Relaxed structures from a DFT study of H2 adsorbed on Si-terminated tetragonal MoSi2(112) precovered with 3.2 CH per nm²

They can include metastable forms and reference structures, such as a clean host or a free molecule. Learned potentials proposed many of the starting structures, and made any amorphous part.

A slab (C4H6Mo24Si60), relaxed in rev-vdW-DF2 with the first 48 atoms held:
94
Lattice="12.8556 0 0 -3.222 9.6417 0 0 0 25" pbc="T T F"
Si 3.178 3.18 6
Si 9.606 3.18 6
Si -0.039 6.394 6
Si 6.389 6.394 6
Si 3.172 9.608 6
Si 9.6 9.608 6
Si 5.609 2.397 6.673
Si 12.036 2.397 6.673
Si 2.392 5.611 6.673
Si 8.82 5.611 6.673
Si -0.825 8.825 6.673
Si 5.603 8.825 6.673
Mo 1.581 1.583 7.321
Mo 8.009 1.583 7.321
Mo 4.793 4.797 7.321
Mo 11.22 4.797 7.321
Mo 1.576 8.011 7.321
Mo 8.004 8.011 7.321
Si 3.982 0.769 7.968
Si 10.41 0.769 7.968
Si 0.765 3.983 7.968
Si 7.193 3.983 7.968
Si 3.977 7.197 7.968
Si 10.404 7.197 7.968
Si 3.196 3.199 8.641
Si 9.624 3.199 8.641
Si -0.02 6.413 8.641
Si 6.407 6.413 8.641
Si 3.191 9.627 8.641
Si 9.619 9.627 8.641
Mo 5.597 2.385 9.289
Mo 12.024 2.385 9.289
Mo 2.38 5.599 9.289
Mo 8.808 5.599 9.289
Mo -0.836 8.813 9.289
Mo 5.591 8.813 9.289
Si 1.57 1.571 9.937
Si 7.997 1.571 9.937
Si 4.781 4.785 9.937
Si 11.209 4.785 9.937
Si 1.564 7.999 9.937
Si 7.992 7.999 9.937
Si 4 0.787 10.609
Si 10.428 0.787 10.609
Si 0.784 4.001 10.609
Si 7.212 4.001 10.609
Si 3.995 7.215 10.609
Si 10.423 7.215 10.609
Mo 3.194 3.186 11.328
Mo 9.622 3.2 11.274
Mo -0.018 6.406 11.303
Mo 6.415 6.415 11.32
Mo 3.184 9.618 11.262
Mo 9.619 9.628 11.318
Si 5.603 2.378 11.922
Si 12.046 2.39 11.856
Si 2.385 5.606 11.925
Si 8.812 5.606 11.922
Si -0.83 8.826 11.89
Si 5.601 8.837 11.856
Si 8.011 1.613 12.592
Si 4.812 4.795 12.636
Si 11.22 4.822 12.6
Si 1.609 8.038 12.578
Si 7.996 8.025 12.647
Si 1.608 1.621 12.669
Mo 3.993 7.268 13.142
Mo 4.043 0.732 13.184
Mo 10.399 0.83 13.164
Mo 0.781 3.998 13.202
Mo 7.222 3.987 13.182
Mo 10.422 7.231 13.185
Si 12.618 0.083 13.861
Si 9.543 3.198 13.903
Si -0.172 6.489 13.851
Si 6.236 6.474 13.889
Si 3.176 9.616 13.877
Si 3.114 3.326 13.964
Si 11.849 2.64 14.342
Si 5.491 9.01 14.348
Si -0.725 8.88 14.406
Si 5.832 2.286 14.475
Si 9.019 5.549 14.459
Si 2.636 5.618 14.484
C 4.071 2.155 14.982
C 0.872 5.534 14.971
C 7.26 5.455 14.991
C -2.443 8.763 14.995
H 3.716 1.834 15.965
H 6.903 5.18 15.988
H 0.515 5.276 15.973
H -2.771 8.52 16.009
H 8.272 2.345 16.726
H 8.513 2.36 17.439

A slab (C4H6Mo24Si60), relaxed in rev-vdW-DF2 with the first 48 atoms held:
94
Lattice="12.8556 0 0 -3.222 9.6417 0 0 0 25" pbc="T T F"
Si 3.178 3.18 6
Si 9.606 3.18 6
Si -0.039 6.394 6
Si 6.389 6.394 6
Si 3.172 9.608 6
Si 9.6 9.608 6
Si 5.609 2.397 6.673
Si 12.036 2.397 6.673
Si 2.392 5.611 6.673
Si 8.82 5.611 6.673
Si -0.825 8.825 6.673
Si 5.603 8.825 6.673
Mo 1.581 1.583 7.321
Mo 8.009 1.583 7.321
Mo 4.793 4.797 7.321
Mo 11.22 4.797 7.321
Mo 1.576 8.011 7.321
Mo 8.004 8.011 7.321
Si 3.982 0.769 7.968
Si 10.41 0.769 7.968
Si 0.765 3.983 7.968
Si 7.193 3.983 7.968
Si 3.977 7.197 7.968
Si 10.404 7.197 7.968
Si 3.196 3.199 8.641
Si 9.624 3.199 8.641
Si -0.02 6.413 8.641
Si 6.407 6.413 8.641
Si 3.191 9.627 8.641
Si 9.619 9.627 8.641
Mo 5.597 2.385 9.289
Mo 12.024 2.385 9.289
Mo 2.38 5.599 9.289
Mo 8.808 5.599 9.289
Mo -0.836 8.813 9.289
Mo 5.591 8.813 9.289
Si 1.57 1.571 9.937
Si 7.997 1.571 9.937
Si 4.781 4.785 9.937
Si 11.209 4.785 9.937
Si 1.564 7.999 9.937
Si 7.992 7.999 9.937
Si 4 0.787 10.609
Si 10.428 0.787 10.609
Si 0.784 4.001 10.609
Si 7.212 4.001 10.609
Si 3.995 7.215 10.609
Si 10.423 7.215 10.609
Mo 3.194 3.186 11.328
Mo 9.622 3.2 11.274
Mo -0.018 6.406 11.303
Mo 6.414 6.415 11.32
Mo 3.184 9.618 11.262
Mo 9.618 9.628 11.318
Si 5.602 2.379 11.922
Si 12.046 2.39 11.856
Si 2.385 5.606 11.925
Si 8.812 5.606 11.922
Si -0.83 8.826 11.89
Si 5.601 8.837 11.856
Si 8.01 1.613 12.591
Si 4.812 4.795 12.636
Si 11.22 4.822 12.6
Si 1.609 8.038 12.578
Si 7.996 8.025 12.647
Si 1.608 1.621 12.669
Mo 3.993 7.268 13.142
Mo 4.043 0.732 13.184
Mo 10.398 0.83 13.165
Mo 0.781 3.998 13.202
Mo 7.222 3.988 13.182
Mo 10.422 7.231 13.185
Si 12.618 0.083 13.861
Si 9.542 3.198 13.903
Si -0.172 6.489 13.851
Si 6.237 6.474 13.888
Si 3.176 9.615 13.877
Si 3.114 3.325 13.964
Si 11.849 2.64 14.342
Si 5.491 9.01 14.349
Si -0.725 8.88 14.406
Si 5.833 2.285 14.474
Si 9.019 5.549 14.46
Si 2.636 5.618 14.484
C 4.072 2.155 14.982
C 0.872 5.535 14.971
C 7.26 5.455 14.991
C -2.443 8.763 14.995
H 3.717 1.834 15.965
H 6.903 5.182 15.988
H 0.515 5.276 15.973
H -2.771 8.52 16.008
H 8.184 2.549 16.711
H 8.401 2.522 17.432

A slab (C4H6Mo24Si60), relaxed in rev-vdW-DF2 with the first 48 atoms held:
94
Lattice="12.8556 0 0 -3.222 9.6417 0 0 0 25" pbc="T T F"
Si 3.178 3.18 6
Si 9.606 3.18 6
Si -0.039 6.394 6
Si 6.389 6.394 6
Si 3.172 9.608 6
Si 9.6 9.608 6
Si 5.609 2.397 6.673
Si 12.036 2.397 6.673
Si 2.392 5.611 6.673
Si 8.82 5.611 6.673
Si -0.825 8.825 6.673
Si 5.603 8.825 6.673
Mo 1.581 1.583 7.321
Mo 8.009 1.583 7.321
Mo 4.793 4.797 7.321
Mo 11.22 4.797 7.321
Mo 1.576 8.011 7.321
Mo 8.004 8.011 7.321
Si 3.982 0.769 7.968
Si 10.41 0.769 7.968
Si 0.765 3.983 7.968
Si 7.193 3.983 7.968
Si 3.977 7.197 7.968
Si 10.404 7.197 7.968
Si 3.196 3.199 8.641
Si 9.624 3.199 8.641
Si -0.02 6.413 8.641
Si 6.407 6.413 8.641
Si 3.191 9.627 8.641
Si 9.619 9.627 8.641
Mo 5.597 2.385 9.289
Mo 12.024 2.385 9.289
Mo 2.38 5.599 9.289
Mo 8.808 5.599 9.289
Mo -0.836 8.813 9.289
Mo 5.591 8.813 9.289
Si 1.57 1.571 9.937
Si 7.997 1.571 9.937
Si 4.781 4.785 9.937
Si 11.209 4.785 9.937
Si 1.564 7.999 9.937
Si 7.992 7.999 9.937
Si 4 0.787 10.609
Si 10.428 0.787 10.609
Si 0.784 4.001 10.609
Si 7.212 4.001 10.609
Si 3.995 7.215 10.609
Si 10.423 7.215 10.609
Mo 3.199 3.196 11.315
Mo 9.635 3.195 11.304
Mo -0.026 6.412 11.315
Mo 6.395 6.416 11.313
Mo 3.191 9.62 11.276
Mo 9.614 9.621 11.275
Si -0.816 8.817 11.849
Si 5.595 2.38 11.921
Si 12.045 2.386 11.921
Si 2.376 5.625 11.924
Si 8.815 5.622 11.851
Si 5.606 8.818 11.913
Si 1.608 1.611 12.621
Si 8.04 1.597 12.564
Si 4.806 4.798 12.628
Si 1.616 8.046 12.633
Si 7.995 8.052 12.634
Si 11.208 4.785 12.672
Mo 7.218 3.983 13.149
Mo 4.028 0.749 13.192
Mo 10.447 0.787 13.176
Mo 0.784 4.004 13.186
Mo 3.998 7.252 13.164
Mo 10.389 7.259 13.151
Si 3.095 3.327 13.947
Si 9.499 3.267 13.913
Si 6.461 6.237 13.89
Si -0.225 6.506 13.855
Si 3.196 9.611 13.901
Si 9.55 9.628 13.891
Si 8.911 5.615 14.336
Si -0.999 9.054 14.326
Si 5.523 9.028 14.424
Si -0.614 2.326 14.473
Si 5.856 2.292 14.477
Si 2.563 5.631 14.451
C 4.09 2.201 14.973
C 10.487 2.2 15.005
C 0.807 5.542 14.977
C 5.453 7.279 14.981
H 3.74 1.867 15.954
H 10.127 1.903 15.993
H 0.465 5.291 15.985
H 5.179 6.944 15.986
H 1.851 8.438 16.581
H 2.071 8.587 17.287

A slab (C4H6Mo24Si60), relaxed in rev-vdW-DF2 with the first 48 atoms held:
94
Lattice="12.8556 0 0 -3.222 9.6417 0 0 0 25" pbc="T T F"
Si 3.178 3.18 6
Si 9.606 3.18 6
Si -0.039 6.394 6
Si 6.389 6.394 6
Si 3.172 9.608 6
Si 9.6 9.608 6
Si 5.609 2.397 6.673
Si 12.036 2.397 6.673
Si 2.392 5.611 6.673
Si 8.82 5.611 6.673
Si -0.825 8.825 6.673
Si 5.603 8.825 6.673
Mo 1.581 1.583 7.321
Mo 8.009 1.583 7.321
Mo 4.793 4.797 7.321
Mo 11.22 4.797 7.321
Mo 1.576 8.011 7.321
Mo 8.004 8.011 7.321
Si 3.982 0.769 7.968
Si 10.41 0.769 7.968
Si 0.765 3.983 7.968
Si 7.193 3.983 7.968
Si 3.977 7.197 7.968
Si 10.404 7.197 7.968
Si 3.196 3.199 8.641
Si 9.624 3.199 8.641
Si -0.02 6.413 8.641
Si 6.407 6.413 8.641
Si 3.191 9.627 8.641
Si 9.619 9.627 8.641
Mo 5.597 2.385 9.289
Mo 12.024 2.385 9.289
Mo 2.38 5.599 9.289
Mo 8.808 5.599 9.289
Mo -0.836 8.813 9.289
Mo 5.591 8.813 9.289
Si 1.57 1.571 9.937
Si 7.997 1.571 9.937
Si 4.781 4.785 9.937
Si 11.209 4.785 9.937
Si 1.564 7.999 9.937
Si 7.992 7.999 9.937
Si 4 0.787 10.609
Si 10.428 0.787 10.609
Si 0.784 4.001 10.609
Si 7.212 4.001 10.609
Si 3.995 7.215 10.609
Si 10.423 7.215 10.609
Mo 3.199 3.184 11.329
Mo 9.624 3.2 11.281
Mo -0.014 6.409 11.299
Mo 6.411 6.414 11.313
Mo 3.183 9.617 11.264
Mo 9.604 9.629 11.312
Si -0.815 8.833 11.839
Si 5.598 8.835 11.85
Si 5.61 2.374 11.921
Si 12.032 2.381 11.919
Si 2.39 5.612 11.919
Si 8.801 5.613 11.915
Si 8.036 1.606 12.598
Si 4.815 4.789 12.631
Si 11.226 4.816 12.559
Si 1.599 8.04 12.617
Si 8.008 8.041 12.646
Si 1.574 1.609 12.691
Mo 3.993 7.258 13.148
Mo 4.038 0.744 13.184
Mo 10.399 0.812 13.199
Mo 0.774 4.011 13.181
Mo 7.235 3.983 13.183
Mo 10.417 7.23 13.152
Si -0.195 6.469 13.842
Si 9.592 3.19 13.924
Si 6.243 6.476 13.871
Si 9.669 9.508 13.915
Si 3.166 9.618 13.875
Si 3.072 3.294 13.963
Si -0.843 8.915 14.309
Si 5.473 8.991 14.332
Si 9.034 5.542 14.437
Si 5.848 2.297 14.477
Si 11.926 2.638 14.466
Si 2.59 5.606 14.453
C 11.842 0.882 14.994
C 4.087 2.174 14.984
C 0.834 5.523 14.981
C 7.275 5.475 14.975
H 11.482 0.525 15.961
H 3.74 1.814 15.957
H 6.925 5.215 15.978
H 0.489 5.298 15.994
H 7.962 7.697 16.946
H 8.003 8.017 17.626

A slab (C4H6Mo24Si60), relaxed in rev-vdW-DF2 with the first 48 atoms held:
94
Lattice="12.8556 0 0 -3.222 9.6417 0 0 0 25" pbc="T T F"
Si 3.178 3.18 6
Si 9.606 3.18 6
Si -0.039 6.394 6
Si 6.389 6.394 6
Si 3.172 9.608 6
Si 9.6 9.608 6
Si 5.609 2.397 6.673
Si 12.036 2.397 6.673
Si 2.392 5.611 6.673
Si 8.82 5.611 6.673
Si -0.825 8.825 6.673
Si 5.603 8.825 6.673
Mo 1.581 1.583 7.321
Mo 8.009 1.583 7.321
Mo 4.793 4.797 7.321
Mo 11.22 4.797 7.321
Mo 1.576 8.011 7.321
Mo 8.004 8.011 7.321
Si 3.982 0.769 7.968
Si 10.41 0.769 7.968
Si 0.765 3.983 7.968
Si 7.193 3.983 7.968
Si 3.977 7.197 7.968
Si 10.404 7.197 7.968
Si 3.196 3.199 8.641
Si 9.624 3.199 8.641
Si -0.02 6.413 8.641
Si 6.407 6.413 8.641
Si 3.191 9.627 8.641
Si 9.619 9.627 8.641
Mo 5.597 2.385 9.289
Mo 12.024 2.385 9.289
Mo 2.38 5.599 9.289
Mo 8.808 5.599 9.289
Mo -0.836 8.813 9.289
Mo 5.591 8.813 9.289
Si 1.57 1.571 9.937
Si 7.997 1.571 9.937
Si 4.781 4.785 9.937
Si 11.209 4.785 9.937
Si 1.564 7.999 9.937
Si 7.992 7.999 9.937
Si 4 0.787 10.609
Si 10.428 0.787 10.609
Si 0.784 4.001 10.609
Si 7.212 4.001 10.609
Si 3.995 7.215 10.609
Si 10.423 7.215 10.609
Mo 3.192 3.194 11.275
Mo 9.624 3.192 11.278
Mo -0.01 6.408 11.303
Mo 6.41 6.41 11.316
Mo 3.186 9.626 11.314
Mo 9.607 9.63 11.312
Si 5.618 2.389 11.848
Si 12.039 2.39 11.912
Si 2.401 5.601 11.92
Si 8.806 5.593 11.92
Si -0.829 8.836 11.851
Si 5.587 8.839 11.925
Si 1.573 1.624 12.633
Si 8.049 1.619 12.633
Si -1.605 4.811 12.565
Si 4.82 4.825 12.622
Si 8.018 8.013 12.627
Si 1.563 7.998 12.673
Mo 10.43 7.197 13.148
Mo 3.966 0.832 13.151
Mo 10.432 0.824 13.165
Mo 0.802 4.001 13.176
Mo 7.239 3.963 13.193
Mo 3.995 7.218 13.186
Si 6.208 0.08 13.855
Si 3.127 3.2 13.891
Si 9.628 3.182 13.905
Si -0.145 6.482 13.914
Si 6.307 6.543 13.945
Si 9.674 9.45 13.889
Si 5.434 2.627 14.325
Si -0.73 8.827 14.336
Si 11.957 2.601 14.422
Si 2.595 5.539 14.47
Si 9.07 5.508 14.475
Si 5.772 8.846 14.454
C 11.891 0.851 14.98
C 0.842 5.413 15.005
C 7.304 5.419 14.972
C 4.015 8.754 14.976
H 11.62 0.517 15.986
H 0.483 5.114 15.993
H 6.955 5.091 15.955
H 3.672 8.503 15.983
H 4.608 6.177 16.999
H 4.78 6.244 17.729

A slab (C4H4Mo24Si60), relaxed in rev-vdW-DF2 with the first 48 atoms held:
92
Lattice="12.8556 0 0 -3.222 9.6417 0 0 0 25" pbc="T T F"
Si 3.178 3.18 6
Si 9.606 3.18 6
Si -0.039 6.394 6
Si 6.389 6.394 6
Si 3.172 9.608 6
Si 9.6 9.608 6
Si 5.609 2.397 6.673
Si 12.036 2.397 6.673
Si 2.392 5.611 6.673
Si 8.82 5.611 6.673
Si -0.825 8.825 6.673
Si 5.603 8.825 6.673
Mo 1.581 1.583 7.321
Mo 8.009 1.583 7.321
Mo 4.793 4.797 7.321
Mo 11.22 4.797 7.321
Mo 1.576 8.011 7.321
Mo 8.004 8.011 7.321
Si 3.982 0.769 7.968
Si 10.41 0.769 7.968
Si 0.765 3.983 7.968
Si 7.193 3.983 7.968
Si 3.977 7.197 7.968
Si 10.404 7.197 7.968
Si 3.196 3.199 8.641
Si 9.624 3.199 8.641
Si -0.02 6.413 8.641
Si 6.407 6.413 8.641
Si 3.191 9.627 8.641
Si 9.619 9.627 8.641
Mo 5.597 2.385 9.289
Mo 12.024 2.385 9.289
Mo 2.38 5.599 9.289
Mo 8.808 5.599 9.289
Mo -0.836 8.813 9.289
Mo 5.591 8.813 9.289
Si 1.57 1.571 9.937
Si 7.997 1.571 9.937
Si 4.781 4.785 9.937
Si 11.209 4.785 9.937
Si 1.564 7.999 9.937
Si 7.992 7.999 9.937
Si 4 0.787 10.609
Si 10.428 0.787 10.609
Si 0.784 4.001 10.609
Si 7.212 4.001 10.609
Si 3.995 7.215 10.609
Si 10.423 7.215 10.609
Mo 3.199 3.196 11.315
Mo 9.635 3.195 11.304
Mo -0.026 6.412 11.315
Mo 6.395 6.416 11.313
Mo 3.191 9.62 11.276
Mo 9.614 9.621 11.275
Si -0.816 8.817 11.849
Si 5.595 2.38 11.921
Si 12.045 2.386 11.921
Si 2.376 5.625 11.924
Si 8.815 5.622 11.851
Si 5.606 8.818 11.913
Si 1.608 1.611 12.621
Si 8.04 1.597 12.564
Si 4.806 4.798 12.628
Si 1.616 8.046 12.633
Si 7.995 8.052 12.634
Si 11.208 4.785 12.672
Mo 7.218 3.983 13.149
Mo 4.028 0.749 13.192
Mo 10.447 0.787 13.176
Mo 0.784 4.004 13.186
Mo 3.998 7.252 13.164
Mo 10.389 7.259 13.151
Si 3.095 3.327 13.947
Si 9.499 3.267 13.913
Si 6.461 6.237 13.89
Si -0.225 6.506 13.855
Si 3.196 9.611 13.901
Si 9.55 9.628 13.891
Si 8.911 5.615 14.336
Si -0.999 9.054 14.326
Si 5.523 9.028 14.424
Si -0.614 2.326 14.473
Si 5.856 2.292 14.477
Si 2.563 5.631 14.451
C 4.09 2.201 14.973
C 10.487 2.2 15.005
C 0.807 5.542 14.977
C 5.453 7.279 14.981
H 3.74 1.867 15.954
H 10.127 1.903 15.993
H 0.465 5.291 15.985
H 5.179 6.944 15.986
